Relaxed structures from a DFT study of Al on S's site in free-standing monolayer 1T-SnS2

They can include metastable forms and reference structures, such as a clean host or a free molecule. Learned potentials proposed many of the starting structures, and made any amorphous part.

A slab (AlS71Sn36, charge +1), relaxed in HSE06:
108
Lattice="21.9573 0 0 -10.9787 19.0156 0 0 0 19" pbc="T T F"
S 1.961 0.89 7.721
S 10.999 16.606 7.691
S 5.556 1.055 7.88
S 9.192 1.056 7.925
S 7.31 4.23 7.945
S -0.155 4.533 7.876
S 12.727 7.434 7.907
S 12.834 13.632 7.91
S 9.123 13.681 7.929
S -7.261 16.8 7.855
S -3.615 16.883 7.914
S 12.863 1.073 7.978
S 20.292 1.106 7.989
S 3.599 4.176 8.024
S 10.984 4.237 7.959
S 1.825 7.443 8.024
S 5.446 7.373 7.992
S 9.111 7.388 7.959
S 7.29 10.547 7.967
S 10.956 10.544 7.952
S 14.637 10.529 7.993
S -3.675 10.576 8.031
S -0.01 10.588 8.018
S 3.656 10.587 7.993
S -5.469 13.69 7.954
S -1.814 13.728 7.975
S 1.849 13.749 7.976
S 5.503 13.756 7.971
S 0.039 16.909 7.953
S 3.692 16.935 7.976
S 7.355 16.972 7.973
S 16.547 1.118 8.09
S 14.678 4.26 8.058
S 16.466 7.356 8.102
S -1.917 7.477 8.126
S 18.418 4.178 8.543
Sn 11.129 18.694 8.887
Sn -7.261 18.955 9.244
Sn 14.475 6.435 9.321
Sn -9.087 15.749 9.302
Sn 5.506 3.143 9.394
Sn 9.131 3.156 9.386
Sn 12.757 3.163 9.437
Sn 7.281 6.33 9.423
Sn 10.913 6.341 9.413
Sn 5.468 9.506 9.438
Sn 9.112 9.5 9.413
Sn 12.765 9.533 9.432
Sn -7.312 12.667 9.42
Sn -3.65 12.693 9.441
Sn 0.018 12.701 9.439
Sn 3.669 12.695 9.434
Sn 7.306 12.662 9.417
Sn 10.963 12.651 9.389
Sn -5.451 15.818 9.357
Sn -1.805 15.848 9.395
Sn 9.143 15.793 9.352
Sn 1.851 15.853 9.42
Sn 5.512 15.861 9.417
Sn -3.633 18.998 9.353
Sn 0.017 19.013 9.398
Sn 18.393 0.029 9.511
Sn 1.941 3.085 9.55
Sn 3.628 6.345 9.478
Sn 0.014 6.374 9.484
Sn 1.835 9.537 9.465
Sn -5.516 9.572 9.497
Sn -1.827 9.576 9.516
Sn 3.684 19.002 9.462
Sn -0.888 2.923 9.6
Sn 16.344 3.148 9.595
Sn -3.68 6.525 9.652
S -9.188 17.958 10.648
S 9.367 17.98 10.71
S 7.332 2.084 10.829
Al 18.853 3.931 10.844
S -7.323 14.797 10.832
S 11.008 14.791 10.782
S -5.492 17.931 10.774
S -1.823 17.963 10.836
S 3.773 1.959 10.858
S 10.945 2.112 10.862
S 14.521 2.106 10.947
S 5.485 5.244 10.874
S 1.839 5.333 10.946
S 9.136 5.262 10.861
S 12.82 5.312 10.858
S 7.31 8.441 10.876
S 10.954 8.443 10.861
S 14.589 8.415 10.887
S 0.011 8.496 10.935
S 3.675 8.476 10.914
S 5.5 11.637 10.884
S 9.148 11.616 10.859
S 12.792 11.622 10.871
S -5.527 11.677 10.918
S -1.828 11.68 10.926
S 1.842 11.657 10.901
S -3.653 14.809 10.858
S 0.013 14.816 10.873
S 3.684 14.813 10.874
S 7.357 14.804 10.854
S 5.536 17.945 10.895
S 1.837 17.965 10.877
S -3.753 8.616 11.024
S 16.763 5.106 11.233
S 18.016 1.904 11.279
S -1.841 5.716 11.309

A slab (AlS71Sn36, net moment 1 μB), relaxed in HSE06:
108
Lattice="21.9573 0 0 -10.9787 19.0156 0 0 0 19" pbc="T T F"
S 19.749 0.965 7.5
S 11.027 16.543 7.901
S 16.304 1.103 8.106
S 1.775 0.984 8.237
S 9.134 13.588 8.225
S 3.634 16.879 8.246
S 7.344 16.866 8.19
S 9.105 1.054 8.322
S 12.745 1.052 8.252
S 10.945 4.236 8.326
S 14.62 4.26 8.292
S 5.492 13.705 8.328
S 12.836 13.706 8.34
S -3.671 16.893 8.348
S -0.019 16.886 8.306
S 5.444 1.066 8.396
S 7.271 4.229 8.422
S 18.353 4.229 8.372
S 0.149 4.408 8.402
S -1.81 7.42 8.433
S 9.124 7.382 8.395
S 12.804 7.396 8.36
S 16.489 7.391 8.387
S 7.301 10.522 8.391
S 10.984 10.524 8.35
S -3.654 10.566 8.401
S 0.015 10.56 8.422
S 3.671 10.56 8.43
S 14.648 10.555 8.386
S -5.49 13.731 8.383
S -1.832 13.717 8.367
S 1.831 13.708 8.352
S -7.31 16.934 8.379
Sn 10.662 18.878 8.385
S 1.869 7.433 8.501
S 5.46 7.367 8.478
S 3.593 4.184 8.595
Sn 18.21 0.124 9.391
Sn 9.149 15.724 9.496
Sn 10.963 -0.001 9.74
Sn 14.608 0.006 9.666
Sn 12.787 3.163 9.729
Sn 16.451 3.187 9.706
Sn 1.824 15.843 9.746
Sn 5.469 15.843 9.707
Sn -1.72 3.134 9.818
Sn 9.135 3.163 9.799
Sn 10.976 6.33 9.811
Sn 14.645 6.332 9.802
Sn -5.476 9.489 9.844
Sn 9.149 9.488 9.833
Sn 12.817 9.487 9.822
Sn 7.309 12.649 9.792
Sn 10.996 12.635 9.751
Sn -7.301 12.658 9.834
Sn -3.65 12.666 9.837
Sn 0 12.672 9.83
Sn 3.657 12.677 9.827
Sn -9.109 15.842 9.751
Sn -5.465 15.834 9.83
Sn -1.827 15.84 9.787
Sn -3.664 19.012 9.8
Sn 3.686 0.008 9.885
Sn 5.474 3.165 9.929
Sn -3.628 6.312 9.853
Sn 7.309 6.327 9.893
Sn 0.008 6.357 9.927
Sn -1.827 9.504 9.874
Sn 1.838 9.517 9.915
Sn 5.486 9.497 9.893
Sn 3.645 6.338 9.988
Sn 1.724 3.217 10.124
S 9.584 18.391 10.601
S 5.582 17.975 11.02
S 18.081 1.922 11.104
S 14.597 2.095 11.134
S 7.401 14.873 11.126
S 10.917 14.901 11.09
S 10.981 2.096 11.203
S 16.448 5.244 11.241
S 12.806 5.259 11.226
S 9.172 11.659 11.239
S 0.015 14.808 11.239
S 3.681 14.82 11.213
S -1.808 17.953 11.224
S 1.857 17.962 11.167
S 7.364 2.087 11.28
S -1.838 5.295 11.335
S 9.173 5.267 11.282
S -3.678 8.446 11.308
S 14.627 8.442 11.277
S 7.349 8.47 11.325
S 10.986 8.451 11.273
S -5.494 11.622 11.292
S -1.83 11.637 11.301
S 12.787 11.641 11.26
S 1.841 11.661 11.311
S 5.519 11.674 11.294
S -7.348 14.796 11.263
S -3.645 14.782 11.271
S -5.45 17.92 11.276
S -9.123 17.991 11.285
Al 0.393 0.837 11.367
S 3.808 1.989 11.416
S 5.522 5.286 11.393
S -0.012 8.49 11.357
S 3.694 8.505 11.39
S 1.829 5.417 11.5

A slab (AlS71Sn36, net moment 1 μB), relaxed in HSE06:
108
Lattice="21.9573 0 0 -10.9787 19.0156 0 0 0 19" pbc="T T F"
S 0.267 3.829 7.529
S 19.554 0.877 7.589
S 2.223 0.922 7.731
S 4.068 4.357 7.762
S 5.727 1.03 8.049
S 1.866 7.421 8.067
S 5.57 7.456 8.147
S -7.234 16.781 8.102
S 11.013 16.892 8.108
S 7.489 4.249 8.169
S -0.043 10.542 8.23
S 3.66 10.568 8.216
S 9.142 13.742 8.226
S 12.813 13.701 8.218
S 7.223 16.83 8.181
S -3.592 16.855 8.219
S 9.24 1.056 8.276
S 11.011 4.248 8.35
S -2.065 7.402 8.29
S 9.193 7.426 8.281
S -3.702 10.547 8.319
S 7.334 10.59 8.253
S 10.978 10.575 8.298
S 14.613 10.558 8.329
S -5.47 13.683 8.254
S -1.827 13.703 8.274
S 1.814 13.72 8.269
S 5.457 13.717 8.258
S 0.013 16.895 8.305
S 3.608 16.909 8.305
S 12.774 1.073 8.377
S 16.262 1.14 8.353
S 14.568 4.263 8.439
S 12.793 7.413 8.388
S 16.389 7.403 8.439
S 18.209 4.25 8.632
Sn 2.262 3.159 8.797
Sn -1.043 2.338 8.903
Sn -7.168 18.985 9.376
Sn 18.232 0.012 9.513
Sn 5.636 3.158 9.481
Sn -0.032 6.276 9.543
Sn 3.688 6.349 9.46
Sn -10.803 18.917 9.522
Sn 1.819 9.464 9.609
Sn -9.11 15.83 9.589
Sn -5.448 15.816 9.645
Sn 9.112 15.876 9.619
Sn -3.585 18.993 9.641
Sn 9.18 3.174 9.745
Sn 7.338 6.36 9.656
Sn -1.845 9.481 9.726
Sn 5.484 9.512 9.667
Sn 9.134 9.538 9.737
Sn -0.001 12.638 9.709
Sn -7.323 12.688 9.723
Sn -3.656 12.655 9.738
Sn 3.644 12.651 9.706
Sn 7.301 12.692 9.702
Sn 10.961 12.711 9.705
Sn -1.81 15.812 9.719
Sn 1.82 15.816 9.746
Sn 5.457 15.833 9.709
Sn 10.954 6.367 9.811
Sn 12.775 9.543 9.805
Sn 16.423 9.545 9.82
Sn 0.004 19 9.787
Sn 3.604 18.999 9.818
Sn 12.747 3.179 9.861
Sn 16.285 3.177 9.929
Sn 14.568 6.377 9.91
Sn 18.197 6.438 9.948
Al 19.363 3.58 10.521
S 3.629 2.136 10.707
S 1.926 4.923 10.662
S 9.139 18.041 10.947
S 5.454 5.243 10.957
S 3.639 8.357 11.039
S -9.021 18.007 10.963
S -5.488 17.983 11.015
S 7.287 2.113 11.093
S 0.035 8.374 11.069
S 7.287 8.453 11.141
S 1.827 11.551 11.127
S 5.477 11.596 11.149
S -7.322 14.835 11.11
S 7.33 14.805 11.132
S 10.981 14.881 11.073
S 5.528 17.954 11.133
S 9.092 5.299 11.191
S 10.926 8.5 11.239
S -1.816 11.592 11.179
S -5.516 11.675 11.22
S 9.131 11.666 11.166
S 12.778 11.695 11.194
S -0.004 14.747 11.184
S -3.662 14.788 11.161
S 3.655 14.758 11.179
S -1.848 17.936 11.18
S 1.805 17.915 11.249
S 10.911 2.105 11.267
S 14.501 2.097 11.347
S 12.719 5.311 11.317
S 14.579 8.529 11.303
S -3.698 8.561 11.297
S 18.067 1.98 11.352
S 16.354 5.323 11.389
S -1.941 5.441 11.471

A slab (AlS71Sn36, net moment 1 μB), relaxed in HSE06:
108
Lattice="21.9573 0 0 -10.9787 19.0156 0 0 0 19" pbc="T T F"
S 3.794 4.324 7.628
S 1.899 1.027 7.742
S 0.016 4.292 7.668
S 5.658 7.497 7.68
S 5.522 1.03 7.797
S 9.166 1.044 7.845
S 7.372 4.232 7.807
S 1.839 7.327 7.833
S -0.002 10.53 7.837
S 3.683 10.552 7.838
S -1.829 13.697 7.849
S -3.658 16.862 7.832
S 19.936 0.9 7.86
S 12.796 1.036 7.907
S 11.008 4.22 7.891
S -1.874 7.363 7.903
S 9.216 7.413 7.856
S 12.835 7.389 7.916
S 16.465 7.359 7.933
S -3.654 10.536 7.874
S 7.374 10.612 7.884
S 11.007 10.594 7.931
S 14.638 10.563 7.907
S -5.494 13.714 7.875
S 1.835 13.703 7.861
S 5.498 13.714 7.922
S -7.345 16.863 7.896
S 0 16.875 7.858
S 3.65 16.865 7.916
S 16.411 1.016 7.976
S 14.66 4.197 7.963
S 18.293 4.227 8.012
S 9.179 13.784 8.007
S 12.789 13.773 7.98
S 7.303 16.844 8.007
S 10.966 17.043 8.208
Sn 1.968 3.192 8.805
Sn 3.877 6.463 8.98
Sn 20.084 2.917 9.177
Sn 5.547 3.125 9.217
Sn 9.171 3.147 9.303
Sn -0.039 6.295 9.264
Sn 7.396 6.338 9.252
Sn 11.006 6.333 9.345
Sn -5.489 9.507 9.344
Sn -1.821 9.488 9.324
Sn 1.85 9.511 9.271
Sn 9.189 9.522 9.343
Sn 5.544 9.555 9.282
Sn -3.66 12.662 9.31
Sn 0.004 12.655 9.294
Sn 3.663 12.669 9.326
Sn -5.492 15.842 9.317
Sn -1.833 15.823 9.291
Sn 1.819 15.82 9.325
Sn -7.337 19 9.28
Sn -3.65 18.988 9.263
Sn -0.008 18.988 9.32
Sn 12.8 3.14 9.373
Sn 14.632 6.318 9.395
Sn 18.242 6.32 9.427
Sn 12.823 9.509 9.371
Sn -7.313 12.684 9.362
Sn 7.339 12.691 9.394
Sn 10.994 12.698 9.438
Sn 5.47 15.815 9.41
Sn 3.625 18.978 9.387
Sn 16.431 3.096 9.463
Sn -9.147 15.874 9.486
Sn 9.142 15.865 9.535
Sn 7.265 18.949 9.463
Sn -0.031 0.095 9.836
S 3.62 2.189 10.577
S 5.417 5.302 10.595
S 3.699 8.351 10.647
S 7.311 2.126 10.725
S 0.101 8.419 10.711
S 7.318 8.418 10.726
S 1.843 11.584 10.748
S -1.841 17.943 10.744
S -5.447 17.985 10.726
S 10.94 2.093 10.788
S 1.458 4.771 10.752
S 9.129 5.272 10.757
S 12.783 5.269 10.825
S 10.981 8.435 10.804
S 14.647 8.447 10.817
S -3.662 8.475 10.802
S -5.463 11.609 10.788
S -1.805 11.592 10.758
S 5.472 11.569 10.792
S 9.15 11.582 10.841
S 12.837 11.599 10.838
S 3.617 14.739 10.808
S -7.256 14.754 10.826
S -3.643 14.775 10.754
S -0.013 14.754 10.754
S 1.776 17.92 10.799
S 18.173 2.03 10.898
S 14.553 2.084 10.867
S 16.437 5.266 10.876
S 7.267 14.712 10.894
S 10.996 14.757 10.943
S 5.392 17.899 10.871
S -8.886 17.889 10.961
S -1.791 5.723 11.084
S 8.923 17.839 11.056
Al -0.607 3.787 11.372

A slab (AlS71Sn36, charge -1), relaxed in HSE06:
108
Lattice="21.9573 0 0 -10.9787 19.0156 0 0 0 19" pbc="T T F"
S 5.513 1.056 8.041
S 9.156 1.052 7.983
S 12.802 1.051 7.982
S 16.444 1.056 8.041
S 7.313 4.225 8.02
S 10.978 4.227 7.982
S 14.644 4.224 8.019
S -1.841 7.415 8.041
S 1.841 7.415 8.042
S 5.485 7.39 8.02
S 9.144 7.392 7.99
S 12.812 7.392 7.989
S 16.472 7.39 8.018
S -3.659 10.572 7.981
S 0 10.575 7.985
S 3.659 10.572 7.983
S 7.32 10.563 7.981
S 10.978 10.568 7.988
S 14.637 10.563 7.98
S -5.482 13.73 7.98
S -1.827 13.735 7.97
S 1.827 13.735 7.971
S 5.481 13.73 7.982
S 9.151 13.738 8.017
S 12.806 13.739 8.017
S -7.307 16.882 8.04
S -3.65 16.897 7.984
S 0 16.9 7.971
S 3.65 16.897 7.984
S 7.307 16.882 8.04
S 1.902 1.015 8.101
S 20.056 1.015 8.101
S 3.671 4.232 8.11
S 18.286 4.232 8.109
S 0 4.309 8.102
S 10.979 16.889 8.107
Sn 9.163 3.163 9.44
Sn 12.794 3.163 9.439
Sn 10.979 6.34 9.437
Sn -5.491 9.522 9.438
Sn -1.83 9.521 9.449
Sn 1.83 9.521 9.449
Sn 5.491 9.523 9.44
Sn 9.151 9.506 9.437
Sn 12.806 9.506 9.436
Sn -7.307 12.668 9.437
Sn -3.657 12.678 9.424
Sn 0 12.68 9.421
Sn 3.657 12.678 9.425
Sn 7.307 12.668 9.438
Sn -5.478 15.839 9.447
Sn -1.827 15.844 9.421
Sn 1.827 15.844 9.421
Sn 5.478 15.839 9.448
Sn -3.648 19.009 9.449
Sn 0 19.013 9.426
Sn 3.648 19.009 9.449
Sn 5.539 3.148 9.528
Sn 16.418 3.148 9.527
Sn 0 6.349 9.527
Sn 7.322 6.34 9.466
Sn 14.635 6.34 9.464
Sn -3.666 6.392 9.527
Sn 3.666 6.392 9.528
Sn 10.979 12.673 9.463
Sn -9.106 15.813 9.524
Sn 9.106 15.814 9.525
Sn -7.31 19.01 9.526
Sn 7.31 19.01 9.526
Sn 1.945 3.236 9.587
Sn 20.012 3.236 9.587
Sn 10.979 18.881 9.586
Al 0 2.112 10.925
S 7.404 2.108 10.924
S 10.979 2.109 10.888
S 14.553 2.108 10.924
S 5.528 5.304 10.942
S 9.167 5.286 10.893
S 12.79 5.286 10.892
S 16.43 5.304 10.941
S -3.699 8.527 10.923
S 0 8.515 10.917
S 3.699 8.527 10.925
S 7.332 8.465 10.893
S 10.979 8.451 10.885
S 14.626 8.465 10.891
S -5.486 11.622 10.886
S -1.831 11.642 10.883
S 1.83 11.642 10.883
S 5.486 11.623 10.887
S 9.143 11.603 10.891
S 12.814 11.603 10.89
S -7.273 14.717 10.922
S 7.273 14.718 10.923
S 10.979 14.745 10.939
S -3.642 14.778 10.882
S 0 14.79 10.873
S 3.642 14.778 10.883
S -5.434 17.926 10.916
S -1.811 17.949 10.883
S 1.811 17.949 10.883
S 5.434 17.927 10.916
S 3.86 2.062 11.029
S 18.097 2.063 11.028
S -1.887 5.48 11.029
S 1.887 5.48 11.03
S -9.006 17.809 11.027
S 9.006 17.81 11.027

A slab (AlS71Sn36, charge -1, net moment 2 μB), relaxed in HSE06:
108
Lattice="21.9573 0 0 -10.9787 19.0156 0 0 0 19" pbc="T T F"
S 19.798 0.958 7.539
S 11.11 16.557 7.95
S 16.285 1.118 8.131
S 1.824 0.982 8.223
S 7.261 16.905 8.239
S 12.746 1.051 8.295
S 14.603 4.268 8.312
S -0.019 16.889 8.344
S 3.625 16.879 8.305
S 5.465 1.064 8.401
S 9.115 1.055 8.352
S 7.278 4.235 8.435
S 10.942 4.242 8.358
S 18.33 4.242 8.357
S 0.157 4.413 8.353
S -1.82 7.428 8.408
S 9.124 7.397 8.434
S 12.794 7.405 8.393
S 16.475 7.398 8.39
S 10.976 10.545 8.426
S -3.659 10.572 8.402
S 0.012 10.567 8.418
S 3.669 10.566 8.445
S 14.644 10.557 8.414
S 9.135 13.611 8.37
S -5.489 13.727 8.407
S -1.832 13.723 8.383
S 1.829 13.711 8.378
S 5.491 13.704 8.386
S 12.835 13.688 8.398
S -7.299 16.919 8.417
S -3.664 16.891 8.375
S 1.868 7.438 8.481
S 5.462 7.372 8.487
S 7.304 10.537 8.453
Sn 10.705 18.859 8.463
S 3.598 4.184 8.57
Sn 18.2 0.122 9.39
Sn 14.613 0.002 9.718
Sn 16.445 3.189 9.712
Sn 9.145 15.76 9.718
Sn 10.966 -0.001 9.781
Sn -1.731 3.133 9.789
Sn 9.133 3.165 9.825
Sn 12.784 3.164 9.762
Sn -3.634 6.317 9.837
Sn 10.971 6.336 9.847
Sn 14.64 6.336 9.82
Sn -3.655 12.67 9.847
Sn 0 12.673 9.84
Sn -9.135 15.84 9.803
Sn -1.829 15.842 9.815
Sn 1.826 15.845 9.789
Sn 5.484 15.853 9.778
Sn -3.662 19.012 9.824
Sn 3.689 0.01 9.884
Sn 5.471 3.165 9.924
Sn 0.001 6.35 9.89
Sn 7.304 6.332 9.911
Sn -5.482 9.495 9.851
Sn -1.829 9.504 9.86
Sn 1.836 9.516 9.908
Sn 5.479 9.496 9.917
Sn 9.145 9.5 9.896
Sn 12.813 9.494 9.865
Sn -7.308 12.666 9.87
Sn 3.661 12.683 9.857
Sn 7.304 12.661 9.884
Sn 10.995 12.654 9.862
Sn -5.473 15.838 9.861
Sn 3.634 6.327 9.972
Sn 1.705 3.19 10.067
S 9.67 18.586 10.701
S 18.079 1.931 11.098
S 5.56 18 11.085
S 10.976 2.104 11.237
S 14.594 2.109 11.165
S 16.45 5.249 11.245
S 1.844 17.971 11.216
S 7.361 2.095 11.296
S -1.844 5.323 11.313
S 9.164 5.265 11.308
S 12.804 5.261 11.255
S -3.678 8.448 11.299
S 10.985 8.436 11.321
S 14.637 8.431 11.3
S -0.016 8.48 11.336
S -5.485 11.618 11.31
S -1.832 11.631 11.302
S 5.486 11.636 11.338
S 9.162 11.628 11.332
S 12.814 11.606 11.319
S 1.829 11.65 11.321
S -7.324 14.8 11.299
S -3.639 14.78 11.294
S 0.004 14.802 11.266
S 3.655 14.816 11.257
S 7.275 14.79 11.277
S 11.046 14.797 11.264
S -5.436 17.938 11.298
S -9.075 18.023 11.34
S -1.809 17.956 11.256
Al 0.487 0.89 11.445
S 3.802 2.01 11.401
S 5.508 5.283 11.39
S 3.673 8.479 11.388
S 7.334 8.451 11.361
S 1.811 5.389 11.461

A slab (AlS71Sn36, charge -2, net moment 1 μB), relaxed in HSE06:
108
Lattice="21.9573 0 0 -10.9787 19.0156 0 0 0 19" pbc="T T F"
S 19.859 0.909 7.284
S 11.118 16.569 7.67
S 16.321 1.104 7.843
S 1.851 0.959 7.948
S 0.121 4.507 7.945
S 7.243 16.901 7.92
S 12.749 1.053 7.997
S 14.606 4.256 8.01
S 18.319 4.252 8.018
S 9.138 13.595 8.039
S -0.02 16.901 8.038
S 3.626 16.888 7.995
S 5.446 1.061 8.144
S 9.102 1.056 8.071
S 10.932 4.233 8.071
S 9.114 7.379 8.141
S 12.791 7.389 8.085
S 16.474 7.396 8.067
S -1.829 7.467 8.069
S 1.89 7.478 8.15
S 7.304 10.532 8.138
S 10.973 10.526 8.106
S 14.647 10.543 8.088
S -3.661 10.584 8.074
S 0.018 10.593 8.089
S 3.676 10.585 8.126
S -5.482 13.724 8.081
S -1.829 13.737 8.062
S 1.832 13.727 8.059
S 5.492 13.709 8.064
S 12.842 13.669 8.072
S -7.285 16.911 8.111
S -3.663 16.901 8.075
S 7.252 4.222 8.177
S 5.462 7.368 8.199
S 3.581 4.19 8.317
Sn 10.753 18.859 8.318
Sn 18.249 0.104 9.131
Sn 14.633 0.007 9.415
Sn -1.667 3.162 9.402
Sn 16.476 3.18 9.405
Sn 9.157 15.777 9.391
Sn 10.963 0.003 9.483
Sn 9.115 3.16 9.547
Sn 12.79 3.161 9.465
Sn -3.616 6.318 9.503
Sn 10.966 6.327 9.549
Sn 14.65 6.326 9.507
Sn 0.013 6.371 9.534
Sn -5.476 9.488 9.527
Sn -1.828 9.519 9.529
Sn 12.814 9.483 9.547
Sn 10.993 12.646 9.533
Sn -7.303 12.651 9.542
Sn -3.655 12.675 9.521
Sn 0.003 12.685 9.515
Sn 3.668 12.693 9.537
Sn -9.124 15.817 9.498
Sn -5.481 15.834 9.549
Sn -1.834 15.849 9.504
Sn 1.83 15.855 9.476
Sn 5.497 15.859 9.459
Sn -3.687 19.012 9.548
Sn 7.287 6.32 9.634
Sn 1.839 9.531 9.587
Sn 5.48 9.505 9.609
Sn 9.141 9.491 9.585
Sn 7.314 12.67 9.559
Sn -7.337 19.013 9.622
Sn 5.419 3.15 9.685
Sn 3.616 6.337 9.683
Sn 1.622 3.191 9.809
S 9.587 18.468 10.453
S 18.111 1.949 10.796
S 5.56 17.993 10.791
S 10.979 2.103 10.944
S 14.606 2.11 10.862
S 16.465 5.254 10.925
S 0.006 14.808 10.949
S 3.659 14.822 10.939
S 11.042 14.755 10.942
S 1.848 17.976 10.908
S 7.355 2.089 11.027
S -1.828 5.344 10.969
S 9.165 5.266 11.024
S 12.81 5.26 10.952
S 10.987 8.43 11.012
S 14.64 8.425 10.98
S -3.677 8.451 10.972
S -0.025 8.509 10.997
S -5.48 11.604 10.983
S -1.833 11.644 10.975
S 9.162 11.618 11.01
S 12.815 11.589 10.992
S 1.831 11.668 10.999
S 5.497 11.653 11.02
S -7.309 14.748 10.983
S -3.638 14.773 10.976
S 7.278 14.791 10.959
S -9.096 17.889 11.021
S -5.444 17.907 11.011
S -1.809 17.953 10.959
S 5.494 5.293 11.124
S 3.681 8.518 11.08
S 7.335 8.454 11.062
S 3.803 1.949 11.173
S 1.789 5.518 11.167
Al 0.394 0.725 11.716

A slab (AlS71Sn36, charge +2, net moment 1 μB), relaxed in rev-vdW-DF2:
108
Lattice="22.0974 0 0 -11.0487 19.1369 0 0 0 19" pbc="T T F"
S 11.051 16.75 7.624
S 1.846 1.014 7.701
S 20.267 1.032 7.803
S 5.563 1.073 7.824
S 3.752 4.299 7.836
S -0.017 4.452 7.792
S 12.921 13.736 7.847
S -7.34 16.975 7.802
S 9.241 1.065 7.903
S 7.398 4.267 7.89
S 11.087 4.257 7.938
S 9.207 7.438 7.907
S 1.859 7.498 7.925
S 5.534 7.458 7.91
S 12.85 7.464 7.87
S 7.36 10.622 7.91
S 11.051 10.609 7.893
S 14.761 10.586 7.948
S 3.688 10.654 7.941
S -5.503 13.79 7.908
S -1.831 13.814 7.941
S 1.852 13.828 7.943
S 5.527 13.825 7.923
S 9.185 13.757 7.855
S -3.652 17.004 7.879
S 0.022 17.018 7.933
S 3.692 17.034 7.949
S 7.358 17.024 7.881
S 12.934 1.075 7.979
S -3.675 10.612 8.005
S -0.005 10.643 7.975
S 16.599 1.134 8.068
S 14.837 4.251 8.085
S -1.897 7.445 8.103
S 16.641 7.355 8.111
S 18.607 4.149 8.667
Sn 11.102 18.839 8.884
Sn 5.559 3.183 9.346
Sn 1.968 3.25 9.258
Sn 14.59 6.465 9.335
Sn -9.158 15.875 9.268
Sn -5.504 15.946 9.348
Sn 9.196 15.871 9.298
Sn -7.341 19.126 9.253
Sn 9.197 3.18 9.394
Sn 0.087 6.428 9.412
Sn 3.717 6.417 9.397
Sn 7.364 6.382 9.399
Sn 11.006 6.382 9.411
Sn 1.867 9.605 9.444
Sn 5.534 9.58 9.417
Sn 9.196 9.566 9.395
Sn 12.868 9.596 9.413
Sn 7.363 12.737 9.397
Sn 11.048 12.735 9.356
Sn -7.352 12.758 9.396
Sn -3.672 12.782 9.44
Sn 0.015 12.784 9.44
Sn 3.693 12.767 9.43
Sn 1.84 15.94 9.429
Sn 5.526 15.93 9.407
Sn -1.834 15.952 9.405
Sn -3.678 19.129 9.354
Sn -0.008 19.128 9.424
Sn 7.411 19.091 9.402
Sn -1.198 2.93 9.453
Sn 12.834 3.174 9.477
Sn -5.533 9.629 9.506
Sn -1.807 9.64 9.52
Sn 3.664 19.087 9.49
Sn 16.42 3.084 9.696
Sn -3.648 6.585 9.732
S -9.291 18.112 10.646
S 9.381 18.118 10.703
S 3.713 2.063 10.795
S -7.384 14.914 10.837
S 11.071 14.903 10.78
S -5.559 18.078 10.805
S 7.348 2.114 10.854
S 11.001 2.122 10.925
S 1.874 5.345 10.885
S 5.527 5.295 10.864
S 9.208 5.306 10.894
S 12.92 5.345 10.912
S 3.709 8.511 10.91
S 7.38 8.499 10.892
S 11.052 8.502 10.884
S 14.712 8.467 10.924
S 1.854 11.715 10.931
S 5.546 11.708 10.908
S 9.226 11.698 10.871
S 12.889 11.707 10.881
S -5.551 11.755 10.943
S -3.695 14.912 10.889
S -0.001 14.902 10.917
S 3.702 14.896 10.912
S 7.412 14.901 10.863
S -1.863 18.08 10.885
S 1.824 18.054 10.94
S 5.579 18.055 10.916
S 0.032 8.509 10.952
S -1.831 11.754 10.962
S 14.583 2.072 11.055
Al 18.764 4.045 11.126
S -3.724 8.68 11.094
S 16.782 5.182 11.324
S 18.189 1.905 11.351
S -1.783 5.618 11.376
